Relaxed structures: amorphous B39Mg30Si26P5 oxide

A learned potential made each cell by melting and quenching, and DFT then relaxed it at 0 K.

A cell of the glass, with its volume free (B16Mg12O61P2Si10), relaxed in r2SCAN+rVV10:
101
Lattice="10.4217 0 0 0 10.4217 0 0 0 10.4217" pbc="T T T"
O 0.364 3.996 0.082
O 5.449 4.494 0.13
O 4.383 7.761 0.098
Si 9.16 4.011 0.251
O 2.766 4.099 0.381
Si 3.883 9.246 0.35
Si 1.478 5.093 0.474
B 1.449 10.044 0.544
O 1.457 1.04 0.641
Si 5.571 2.962 0.57
O 8.679 5.503 0.636
O 8.202 8.049 1.048
O 4.151 2.388 1.137
Mg 5.269 6.35 1.13
O 0.576 9.335 1.274
O 8.969 2.943 1.473
B 3.187 3.337 1.462
Mg 10.019 0.79 1.613
O 6.622 2.806 1.725
O 1.41 5.8 1.932
O 3.776 9.849 1.87
B 7.85 2.447 2.31
B 7.735 7.967 2.364
O 8.149 1.016 2.49
Mg 2.528 1.17 2.48
O 6.358 7.454 2.503
O 5.888 0.261 2.617
O 3.787 5.799 2.559
B 2.53 6.263 2.627
B 7.196 0.027 2.701
O 2.717 3.269 2.713
Mg 0.249 8.111 2.735
O 7.773 9.25 3.07
B 4.677 10.017 3.072
O 0.8 0.808 3.249
O 7.605 5.17 3.152
O 8.825 7.189 3.199
O 2.094 7.28 3.495
O 7.719 2.919 3.756
B 7.009 4.121 3.84
B 8.433 6.019 3.812
B 5.902 7.936 3.796
O 4.884 8.834 3.842
O 3.882 0.638 3.866
Mg 3.954 4.198 4.041
O 10.235 9.267 4.236
B 0.161 0.168 4.282
O 5.879 4.356 4.546
O 6.593 7.517 4.884
Mg 8.398 8.765 5.01
O 8.738 5.705 5.116
Si 2.031 7.051 5.133
B 3.546 0.964 5.155
Mg 8.339 1.731 5.239
O 10.126 0.933 5.327
O 3.412 2.366 5.395
O 3.22 5.877 5.445
O 0.62 6.356 5.386
O 7.418 0.036 5.726
O 2.391 8.445 5.775
Mg 6.575 5.873 5.902
B 9.772 6.208 6.058
O 3.285 0.148 6.179
O 9.275 7.597 6.505
B 3.091 2.968 6.641
O 9.021 2.956 6.584
B 3.276 9.201 6.556
Mg 0.311 2.07 6.687
O 4.019 3.95 6.974
Si 3.737 5.55 6.996
O 9.832 5.338 7.23
O 1.953 2.803 7.309
O 7.23 4.748 7.322
Si 7.011 10.288 7.275
O 5.135 6.205 7.42
O 5.62 0.737 7.636
Si 8.71 4.185 7.551
O 3.945 8.737 7.574
O 6.949 8.836 7.86
O 2.593 5.865 8.046
O 1.006 7.615 7.986
Si 9.855 7.992 7.979
O 8.092 0.846 8.103
O 9.852 9.592 8.212
O 0.067 1.47 8.556
B 1.66 6.647 8.642
Mg 5.385 7.947 8.596
Mg 6.114 5.073 8.819
P 9.367 0.484 8.894
O 3.604 1.559 8.876
P 4.964 1.005 8.998
O 8.627 3.719 9.165
O 9.138 7.246 9.177
Mg 1.796 2.095 9.332
O 5.933 2.029 9.68
O 6.635 6.673 9.829
O 1.39 6.368 9.945
O 5.015 10.148 9.883
O 2.412 9.482 10.148
O 9.083 0.397 10.34
Si 8.136 6.891 10.358

A cell of the glass, with its volume free (B16Mg12O63P2Si11), relaxed in r2SCAN+rVV10:
104
Lattice="10.8461 0 0 0 10.8461 0 0 0 10.8461" pbc="T T T"
O 3.365 9.013 0.195
O 5.477 10.442 0.166
O 7.754 2.656 0.547
Mg 6.019 3.745 0.541
O 0.097 10.228 0.452
O 2.707 2.583 0.641
O 8.575 10.606 0.625
Mg 6.784 0.986 0.925
B 9.035 2.97 0.896
P 4.244 9.969 0.932
B 3.741 1.78 1.013
O 5.059 2.081 1.032
O 0.957 5.029 1.048
B 7.652 7.606 1.028
O 3.411 0.376 1.337
Mg 0.809 3.084 1.389
O 6.681 6.701 1.384
B 0.5 6.036 1.642
O 7.823 8.671 1.836
B 8.435 9.913 1.975
O 9.498 3.206 2.134
Si 0.254 10.468 2.057
O 6.46 4.495 2.234
O 0.033 7.045 2.225
O 4.785 9.259 2.216
B 7.07 5.7 2.261
O 0.553 1.17 2.368
O 7.569 0.068 2.681
O 9.732 9.828 2.667
O 1.319 9.525 2.888
O 8.183 5.827 3.056
Mg 8.014 3.785 3.275
O 1.479 3.061 3.353
O 4.268 6.894 3.546
Si 4.624 8.45 3.616
B 1.166 1.691 3.662
O 2.396 5.189 3.726
Mg 10.561 8.159 3.754
B 7.841 0.541 3.936
O 2.386 0.883 3.932
B 1.551 4.197 4.127
Si 2.199 10.154 4.137
O 7.53 1.857 4.168
O 3.45 9.233 4.424
Si 3.724 5.676 4.527
O 5.923 8.693 4.548
O 0.257 1.523 4.799
Mg 8.279 6.45 4.828
O 8.905 8.354 4.928
O 4.64 4.49 4.97
O 8.399 10.713 4.98
O 7.458 3.877 5.208
O 0.749 4.382 5.211
O 0.579 7.152 5.247
B 7.396 2.572 5.386
O 6.508 6.594 5.516
B 8.567 9.478 5.526
O 1.227 9.97 5.471
B 6.18 7.86 5.615
Si 0.081 5.727 5.883
Si 0.846 0.672 6.014
O 9.387 5.571 6.024
O 3.301 6.44 5.981
Mg 6.063 4.815 6.191
O 7.185 1.897 6.576
O 2.171 1.21 6.773
Mg 1.57 7.878 6.799
O 6.151 8.482 6.881
O 8.359 9.56 6.972
O 10.548 0.367 7.155
O 0.795 5.834 7.398
Si 3.629 6.107 7.571
B 6.696 2.43 7.843
P 7.346 8.706 7.84
Mg 8.623 0.996 7.919
O 6.265 3.707 7.869
O 5.16 5.726 7.863
B 1.386 4.848 8.134
Si 2.842 0.799 8.218
O 9.275 2.777 8.236
O 2.768 4.783 8.155
O 2.98 7.397 8.22
O 8.069 7.384 8.181
O 3.685 10.256 8.248
O 0.858 9.027 8.304
Si 0.273 10.487 8.542
O 6.782 1.464 8.787
O 3.84 1.856 8.828
O 0.776 3.918 8.907
B 5.759 4.772 8.9
O 6.869 9.517 8.975
Mg 5.397 0.112 9.051
O 1.473 0.549 9.149
Si 9.989 3.737 9.245
Mg 2.683 8.911 9.27
O 9.469 5.303 9.371
O 9.696 10.659 9.371
O 6.906 5.4 9.534
Si 8.205 6.305 9.481
Mg 3.236 3.436 9.747
O 4.919 4.301 9.891
O 8.391 7.353 10.724
B 9.701 10.483 10.742
O 10.084 3.044 10.752

A cell of the glass, with its volume free (B16Mg12O61P2Si10), relaxed in r2SCAN+rVV10:
101
Lattice="10.5173 0 0 0 10.5173 0 0 0 10.5173" pbc="T T T"
O 0.016 1.939 0.092
Si 10.07 9.308 0.144
O 0.187 7.837 0.237
O 7.61 1.804 0.3
Mg 1.176 3.51 0.313
Si 1.083 6.52 0.259
O 2.284 1.417 0.391
B 0.914 1.005 0.46
B 7.378 9.148 0.518
O 0.234 5.2 0.579
O 4.702 1.92 0.734
O 0.698 10.24 0.798
O 7.592 4.144 0.917
O 8.672 9.529 0.941
O 8.287 6.786 1.017
B 7.625 2.738 1.207
O 2.354 6.518 1.302
O 3.551 8.671 1.262
O 6.396 9.534 1.338
P 3.369 1.952 1.4
O 2.776 3.348 1.698
B 3.178 7.581 1.838
B 8.178 6.828 2.307
Mg 4.719 9.852 2.294
Si 7.079 4.429 2.502
O 5.433 4.583 2.547
O 3.482 0.984 2.609
O 7.485 2.779 2.652
Mg 2.963 5.077 2.737
Mg 7.625 9.839 2.856
O 7.753 5.754 3.087
O 3.538 7.131 3.138
O 8.475 7.98 3.107
O 1.221 0.478 3.34
O 9.047 0.504 3.318
B 2.546 0.417 3.819
B 5.178 4.498 3.924
O 1.43 4.732 3.851
O 5.981 9.975 3.942
O 3.058 9.558 3.957
Si 10.385 0.131 4.134
O 9.561 3.947 4.115
O 10.214 6.399 4.17
Mg 8.692 2.21 4.267
O 3.984 4.64 4.422
Si 9.411 7.775 4.449
P 0.092 4.925 4.549
Si 3.401 8.06 4.53
O 10.402 9.045 4.514
O 6.387 4.26 4.594
O 2.83 1.282 4.914
B 5.46 9.562 5.121
O 4.862 8.296 5.216
O 10.3 1.231 5.352
O 2.45 7.211 5.493
Mg 2.528 4.964 5.672
O 8.385 7.613 5.653
O 8.057 1.546 6.041
O 0.421 4.901 6.048
B 2.281 1.69 6.073
Si 6.532 4.162 6.211
O 5.415 10.367 6.258
O 2.328 2.993 6.521
B 9.463 1.05 6.595
O 6.074 2.677 6.637
O 8.075 4.43 6.681
O 9.31 10.176 6.885
O 1.749 0.796 7.013
B 7.099 1.763 7.001
O 5.58 5.221 6.963
B 8.248 7.843 6.996
O 3.148 9.44 7.34
B 1.878 10.016 7.304
Mg 2.246 7.506 7.413
O 6.951 7.782 7.428
Mg 0.396 3.496 7.484
O 2.908 5.53 7.529
O 9.855 1.913 7.644
O 0.918 9.098 7.61
Si 4.552 10.317 7.641
O 9.327 8.004 7.809
B 9.921 9.332 7.821
B 8.392 4.704 7.998
Mg 3.555 3.04 8.105
O 4.302 1.23 8.32
O 7.177 1.378 8.288
O 9.575 4.574 8.599
Si 5.719 5.234 8.606
B 2.221 5.268 8.648
O 5.205 9.328 8.73
Si 6.177 8.065 8.814
O 7.369 5.163 8.863
O 1.949 3.989 9.073
O 5.022 3.906 9.167
O 5.319 6.706 9.176
O 9.794 9.932 9.195
Mg 8.955 1.336 9.292
O 1.741 6.44 9.261
Mg 5.808 1.968 9.607
O 7.298 8.474 9.87
Mg 8.837 5.363 10.373

A cell of the glass, with its volume free (B14Mg12O58P2Si10), relaxed in r2SCAN+rVV10:
96
Lattice="10.6977 0 0 0 10.6977 0 0 0 10.6977" pbc="T T T"
O 1.333 8.175 0.073
O 0.063 1.137 0.25
B 9.851 2.151 0.151
O 7.507 3.881 0.531
O 9.711 5.719 0.64
Si 1.834 9.492 0.797
O 9.982 3.2 0.988
O 5.051 4.279 0.952
P 4.875 5.783 0.955
Si 8.881 4.408 1.116
O 4.948 0.469 1.151
O 3.366 9.378 1.352
O 3.428 6.126 1.594
O 5.92 6.525 1.748
B 4.261 10.274 1.906
O 0.931 10.089 2.009
Mg 6.511 3.701 2.256
B 1.007 0.63 2.595
O 2.198 1.342 2.567
O 8.545 4.717 2.701
B 3.054 6.361 2.93
O 1.715 6.136 3.077
O 10.633 1.117 3.268
O 7.3 2.206 3.287
O 4.428 10.3 3.268
O 3.805 2.692 3.641
B 2.882 1.698 3.713
Mg 5.888 6.672 3.708
O 5.702 4.575 3.842
O 10.456 3.436 3.932
O 3.882 6.763 3.906
Si 9.515 4.737 4.008
O 10.357 6.091 4.121
B 0.928 6.61 4.088
B 10.392 2.098 4.189
B 4.7 9.448 4.301
O 5.793 8.688 4.358
B 6.965 1.814 4.476
Si 4.848 3.48 4.634
O 7.72 7.085 4.67
O 2.515 1.042 4.877
O 1.358 7.531 4.987
O 5.836 2.255 5.215
O 7.593 0.823 5.307
O 8.496 4.795 5.327
Mg 7.458 9.02 5.337
O 3.796 9.449 5.407
O 10.06 1.717 5.453
O 9.378 9.719 5.597
Mg 3.241 7.351 5.701
O 4.052 4.047 5.879
P 8.034 6.197 5.875
Si 9.087 0.557 5.994
Mg 0.359 8.837 6.025
Si 2.972 0.066 6.098
O 9.29 6.854 6.557
O 6.896 6.167 6.815
Mg 5.949 1.028 6.864
O 1.717 10.082 6.853
O 3.974 0.865 7.082
O 6.789 9.797 7.078
O 3.937 6.309 7.196
O 0.305 4.976 7.308
Si 4.084 4.697 7.378
O 9.122 0.75 7.601
Si 10.521 6.431 7.592
O 0.712 7.759 7.662
O 2.94 3.872 8.143
O 6.881 2.053 8.256
O 5.405 4.442 8.259
Mg 5.73 6.386 8.54
Mg 3.386 2.039 8.593
Si 7.108 9.284 8.576
Mg 1.16 3.945 8.67
O 8.33 8.227 8.712
Mg 1.659 9.123 8.683
Si 8.114 1.211 8.801
O 5.765 8.442 9.042
O 9.752 6.439 9.138
O 3.385 8.393 9.089
O 1.469 2.025 9.219
B 8.335 6.944 9.215
B 4.522 9.054 9.285
O 7.549 10.541 9.518
O 7.389 6.167 9.584
O 4.599 10.384 9.606
O 8.942 2.118 9.845
Mg 6.111 3.455 9.773
O 4.739 1.972 10.008
O 1.051 5.48 10.003
B 1.119 1.078 10.092
B 10.495 5.879 10.248
O 4.566 6.285 10.244
O 1.843 10.578 10.184
Mg 2.624 6.774 10.28
B 4.787 0.724 10.491

A cell of the glass, with its volume free (B16Mg12O63P2Si11), relaxed in r2SCAN+rVV10:
104
Lattice="10.8294 0 0 0 10.8294 0 0 0 10.8294" pbc="T T T"
O 8.528 4.697 0.092
O 3.428 3.557 0.212
Mg 0.072 8.158 0.442
B 8.974 9.719 0.427
O 10.227 2.975 0.548
O 5.381 0.717 0.553
O 4.113 6.972 0.602
O 8.002 10.686 0.685
B 5.489 7.047 0.8
B 4.736 10.368 0.794
B 9.311 4.037 0.872
O 2.064 0.842 0.977
Si 2.588 7.253 1.025
O 10.227 9.913 1.097
O 1.87 8.641 1.262
O 9.876 6.775 1.37
B 8.094 0.876 1.605
B 5.727 1.529 1.601
Mg 3.019 2.433 1.619
O 7.082 1.751 1.857
O 4.347 9.98 2.011
O 5.888 7.499 2.082
O 9.484 4.28 2.285
O 9.237 1.008 2.407
O 4.803 2.1 2.388
O 2.325 6.37 2.395
Mg 2.331 10.176 2.379
Si 9.369 5.921 2.606
Si 10.014 10.344 2.683
O 4.173 4.744 2.813
O 7.781 6.218 2.818
Mg 10.527 2.575 2.878
O 1.654 3.057 2.97
B 6.811 7.123 3.071
O 9.018 9.314 3.339
O 0.591 10.693 3.362
P 3.263 5.756 3.463
Mg 4.984 9.025 3.597
Mg 5.205 3.403 3.725
B 2.272 3.556 4.045
O 10.213 6.07 3.975
O 3.983 6.821 4.243
O 3.143 9.611 4.162
O 6.585 7.709 4.295
O 2.276 4.937 4.378
O 6.263 10.337 4.566
O 10.486 2.123 4.782
O 3.183 2.796 4.793
O 6.155 4.666 4.946
Mg 7.895 9.27 4.86
O 6.293 2.195 4.99
Mg 0.392 0.338 5.299
B 2.859 9.271 5.397
Si 5.913 0.69 5.56
Si 10.383 5.87 5.555
Mg 5.51 6.41 5.576
O 8.485 3.485 5.737
Si 6.913 3.533 5.792
O 4.33 0.758 5.913
O 1.546 9.389 5.921
O 10.824 4.413 6.042
O 9.51 10.223 5.953
Si 10.004 2.964 6.078
O 0.559 6.99 6.106
Si 3.202 1.895 6.177
O 8.896 6.241 6.175
O 3.833 8.736 6.247
O 1.804 1.232 6.527
O 8.286 8.494 6.918
B 9.467 9.308 6.9
O 6.713 0.578 6.977
Si 0.963 8.272 6.979
O 4.243 6.262 7.134
O 6.401 3.553 7.324
O 6.743 6.608 7.285
O 10.162 2.182 7.441
O 3.771 2.862 7.365
P 8.213 6.948 7.372
Si 3.661 7.691 7.496
O 10.514 8.924 7.718
O 2.119 7.833 8.005
B 6.081 0.47 8.201
Mg 0.803 1.298 8.245
Si 5.16 3.018 8.192
O 8.846 6.651 8.672
O 4.637 8.126 8.733
O 5.967 10.048 8.711
O 5.52 1.562 8.802
Mg 5.494 6.176 8.828
O 4.941 4.209 9.287
O 2.827 5.188 9.427
B 5.033 9.307 9.36
O 1.315 10.798 9.604
O 1.188 2.249 10.012
B 3.685 4.258 9.996
O 0.591 4.573 10.123
B 1.641 5.426 10.061
B 0.404 3.256 10.476
O 8.912 8.626 10.522
B 1.538 0.864 10.554
Mg 8.375 6.647 10.635
O 6.321 6.728 10.625
O 4.481 9.532 10.552
O 1.531 6.643 10.718

A cell of the glass, with its volume free (B16Mg12O61P2Si10), relaxed in r2SCAN+rVV10:
101
Lattice="10.6575 0 0 0 10.6575 0 0 0 10.6575" pbc="T T T"
O 1.982 9.628 0.043
O 6.633 0.057 0.318
O 0.993 1.765 0.339
O 9.779 3.271 0.514
O 6.098 6.801 0.475
O 9.211 10.062 0.506
O 4.091 0.137 0.73
Si 7.714 6.761 0.829
B 10.566 2.262 0.961
O 7.239 3.169 0.95
B 0.523 7.052 1.22
P 2.92 9.825 1.249
O 7.928 5.36 1.58
O 3.432 8.511 1.682
Mg 4.4 6.901 1.77
O 8.118 7.988 1.785
O 0.03 8.195 1.792
Si 9.326 9.061 1.805
B 7.444 4.129 1.926
O 0.977 6.033 1.947
O 3.483 3.049 2.193
O 10.434 1.794 2.303
Mg 1.865 1.863 2.266
Mg 6.314 0.7 2.443
O 2.347 10.616 2.424
O 6.094 9.562 2.748
O 3.165 5.828 2.829
B 1.877 5.526 2.855
O 9.317 10.066 3.046
O 7.187 3.864 3.234
O 7.98 1.607 3.284
Si 9.522 0.978 3.442
O 5.419 7.045 3.482
O 4.961 1.522 3.592
P 3.906 2.668 3.6
O 1.344 4.656 3.81
Si 5.66 8.597 3.918
B 7.503 2.759 4.011
O 2.648 1.982 4.215
Mg 3.317 0.122 4.354
O 4.425 3.803 4.501
Mg 4.22 5.834 4.526
O 9.73 4.699 4.621
O 4.257 9.119 4.586
O 10.215 1.139 4.813
B 0.407 4.872 4.77
O 6.849 8.639 5.093
O 8.785 6.774 5.156
O 7.311 2.748 5.309
B 8.897 5.43 5.497
O 2.739 6.685 5.718
Si 8.005 7.959 5.936
Mg 5.687 3.67 6.03
O 0.805 5.302 6.045
Mg 3.224 8.516 6.065
O 2.224 10.42 6.131
O 5.352 5.623 6.264
Mg 0.516 0.95 6.392
B 1.837 6.103 6.498
O 8.323 4.901 6.583
O 9.1 8.988 6.563
O 1.729 2.635 7.005
Mg 8.205 3.015 7.186
O 4.383 10.384 7.213
O 10.09 2.601 7.257
Si 5.73 6.72 7.35
O 7.297 7.259 7.269
O 4.773 8.002 7.337
B 2.935 10.436 7.38
O 4.016 2.675 7.621
O 6.307 2.666 7.645
B 0.556 3.177 7.608
B 2.792 2.115 7.691
O 1.736 6.286 7.91
O 10.548 0.034 8.062
O 2.845 9.091 8.117
B 4.427 9.227 8.062
Si 9.487 9.493 8.057
B 5.22 2.206 8.229
O 2.542 0.895 8.32
B 0.638 5.474 8.336
Mg 8.158 5.738 8.4
O 0.804 4.155 8.545
O 10.105 6.089 8.56
O 8.063 9.885 8.8
O 5.854 6.103 8.875
O 10.217 8.403 8.996
O 8.125 4.002 9.142
O 5.051 9.375 9.333
O 5.146 1.458 9.376
Mg 2.311 7.753 9.536
Mg 1.094 0.366 9.617
B 10.034 7.14 9.586
O 8.435 1.551 9.86
B 5.227 6.57 10.025
O 8.638 6.89 10.142
Si 8.081 0.033 10.192
Si 5.182 0.077 10.174
O 3.931 6.758 10.249
Si 8.363 3.086 10.386
O 0.543 6.921 10.489
